Relaxed structures: Fm-3m Au(111) on P-43m Cu3VS4(110)

11 cells of Au(111) on 2 of Cu3VS4(110), with [2-31] along [1-10]; the film is strained by +3.4% and −3.0% in the plane and −0.2% along its normal. The learned potential PET-MAD placed the film on the substrate, for up to three pairs of terminations. DFT then relaxed up to 6 Å on each side of the interface, with the rest of the substrate held and the rest of the film rigid, and the same atoms of each slab alone.

The interface (Au55Cu36S48V12), relaxed in r2SCAN+rVV10:
151
Lattice="0 7.5549 0 -10.6843 0 0 0 0 48" pbc="T T F"
S -6.729 0.12 6.913
S -1.387 0.12 6.913
Cu -7.782 1.986 7.276
Cu -2.44 1.986 7.276
Cu -5.342 0.023 8.724
Cu 0 0.023 8.724
S -9.258 5.793 8.685
S -3.916 5.793 8.685
V -8.016 7.538 8.72
V -2.674 7.538 8.72
S -9.322 1.861 8.808
S -3.98 1.861 8.808
S -6.744 7.523 10.525
S -1.402 7.523 10.525
Cu -8.056 5.657 10.614
Cu -2.714 5.657 10.614
Cu -7.989 1.869 10.652
Cu -2.647 1.869 10.652
S -6.742 3.78 10.729
S -1.4 3.78 10.729
S -9.287 1.975 12.528
S -3.945 1.975 12.528
V -8.013 3.777 12.528
Cu -5.342 3.777 12.528
V -2.671 3.777 12.528
Cu 0 3.777 12.528
S -9.287 5.58 12.528
S -3.945 5.58 12.528
S -6.739 3.777 14.331
S -1.397 3.777 14.331
Cu -8.013 1.889 14.417
Cu -2.671 1.889 14.417
Cu -8.013 5.666 14.417
Cu -2.671 5.666 14.417
S -6.739 0 14.504
S -1.397 0 14.504
V -8.013 0 16.306
Cu -5.342 0 16.306
V -2.671 0 16.306
Cu 0 0 16.306
S -9.287 1.802 16.306
S -3.945 1.802 16.306
S -9.287 5.753 16.306
S -3.945 5.753 16.306
S -6.739 0 18.108
S -1.397 0 18.108
Cu -8.013 1.889 18.195
Cu -2.671 1.889 18.195
Cu -8.013 5.666 18.195
Cu -2.671 5.666 18.195
S -6.739 3.777 18.281
S -1.397 3.777 18.281
S -9.287 1.975 20.083
S -3.945 1.975 20.083
V -8.013 3.777 20.083
Cu -5.342 3.777 20.083
V -2.671 3.777 20.083
Cu 0 3.777 20.083
S -9.287 5.58 20.083
S -3.945 5.58 20.083
S -6.739 3.777 21.885
S -1.397 3.777 21.885
Cu -8.013 1.889 21.972
Cu -2.671 1.889 21.972
Cu -8.013 5.666 21.972
Cu -2.671 5.666 21.972
S -6.739 0 22.059
S -1.397 0 22.059
S -3.966 1.78 23.839
Cu -10.682 0.031 23.855
V -8.011 0.012 23.861
S -9.274 1.82 23.869
S -3.922 5.735 23.887
S -9.3 5.774 23.853
Cu -5.34 7.518 23.858
V -2.668 7.55 23.861
S -6.734 0.001 25.659
S -1.388 0.024 25.657
Cu -2.734 1.878 25.734
Cu -8.045 5.69 25.745
Cu -7.982 1.903 25.76
S -1.388 3.726 25.786
S -6.738 3.828 25.783
Cu -2.594 5.662 25.762
Cu -10.63 3.646 27.535
Cu -5.279 3.899 27.521
S -3.978 2.029 27.619
V -2.633 3.712 27.616
V -7.976 3.808 27.617
S -9.364 5.558 27.608
S -9.117 1.976 27.72
S -3.77 5.624 27.727
S -6.638 4.048 29.328
S -1.314 3.533 29.351
Cu -2.499 5.529 29.556
Cu -8.321 5.589 29.57
Au -9.818 6.811 31.296
Au -2.134 7.486 31.301
Au -4.964 0.59 31.463
Au -7.957 1.313 31.463
Au -0.138 1.878 31.5
Au -3.06 2.637 31.544
Au -5.919 3.252 31.569
Au -8.967 4.016 31.603
Au -1.075 4.845 31.629
Au -4.094 5.439 31.566
Au -6.945 6.224 31.613
Au -0.48 0.278 33.837
Au -3.338 0.979 33.9
Au -6.296 1.653 33.887
Au -9.206 2.353 33.896
Au -1.415 3.04 33.895
Au -4.351 3.732 33.894
Au -7.256 4.425 33.908
Au -10.179 5.135 33.934
Au -2.412 5.798 33.925
Au -5.328 6.494 33.934
Au -8.272 7.185 33.932
Au -9.514 0.665 36.255
Au -1.744 1.352 36.255
Au -4.658 2.039 36.255
Au -7.572 2.725 36.255
Au -10.486 3.412 36.255
Au -2.715 4.099 36.255
Au -5.629 4.786 36.255
Au -8.543 5.473 36.255
Au -0.773 6.16 36.255
Au -3.687 6.846 36.255
Au -6.601 7.533 36.255
Au -4.975 0.427 38.618
Au -7.889 1.114 38.618
Au -0.118 1.801 38.618
Au -3.032 2.488 38.618
Au -5.946 3.174 38.618
Au -8.86 3.861 38.618
Au -1.09 4.548 38.618
Au -4.003 5.235 38.618
Au -6.917 5.922 38.618
Au -9.831 6.608 38.618
Au -2.061 7.295 38.618
Au -0.436 0.182 41.039
Au -3.349 0.868 41.039
Au -6.263 1.555 41.039
Au -9.177 2.242 41.039
Au -1.407 2.929 41.039
Au -4.321 3.616 41.039
Au -7.235 4.302 41.039
Au -10.149 4.989 41.039
Au -2.378 5.676 41.039
Au -5.292 6.363 41.039
Au -8.206 7.05 41.039

The strained slab of Fm-3m Au(111) alone (Au55), relaxed in r2SCAN+rVV10:
55
Lattice="0 7.5549 0 -10.6843 0 0 0 0 23.04" pbc="T T F"
Au -5.006 0.666 6.779
Au -7.917 1.353 6.779
Au -0.147 2.038 6.778
Au -3.062 2.726 6.779
Au -5.975 3.413 6.77
Au -8.888 4.099 6.777
Au -1.118 4.786 6.779
Au -4.034 5.472 6.779
Au -6.947 6.159 6.779
Au -9.86 6.846 6.779
Au -2.09 7.533 6.78
Au -0.458 0.348 9.177
Au -3.373 1.035 9.177
Au -6.286 1.723 9.176
Au -9.199 2.409 9.177
Au -1.43 3.095 9.177
Au -4.346 3.781 9.176
Au -7.255 4.468 9.175
Au -10.17 5.156 9.177
Au -2.402 5.842 9.177
Au -5.315 6.529 9.176
Au -8.228 7.216 9.176
Au -6.598 0.037 11.526
Au -9.512 0.724 11.526
Au -1.742 1.411 11.526
Au -4.656 2.097 11.526
Au -7.57 2.784 11.526
Au -10.484 3.471 11.526
Au -2.713 4.158 11.526
Au -5.627 4.845 11.526
Au -8.541 5.532 11.526
Au -0.771 6.218 11.526
Au -3.684 6.905 11.526
Au -4.973 0.486 13.889
Au -7.886 1.173 13.889
Au -0.116 1.86 13.889
Au -3.03 2.546 13.889
Au -5.944 3.233 13.889
Au -8.858 3.92 13.889
Au -1.087 4.607 13.889
Au -4.001 5.294 13.889
Au -6.915 5.98 13.889
Au -9.829 6.667 13.889
Au -2.059 7.354 13.889
Au -0.433 0.24 16.309
Au -3.347 0.927 16.309
Au -6.261 1.614 16.309
Au -9.175 2.301 16.309
Au -1.405 2.988 16.309
Au -4.319 3.674 16.309
Au -7.232 4.361 16.309
Au -10.146 5.048 16.309
Au -2.376 5.735 16.309
Au -5.29 6.422 16.309
Au -8.204 7.109 16.309
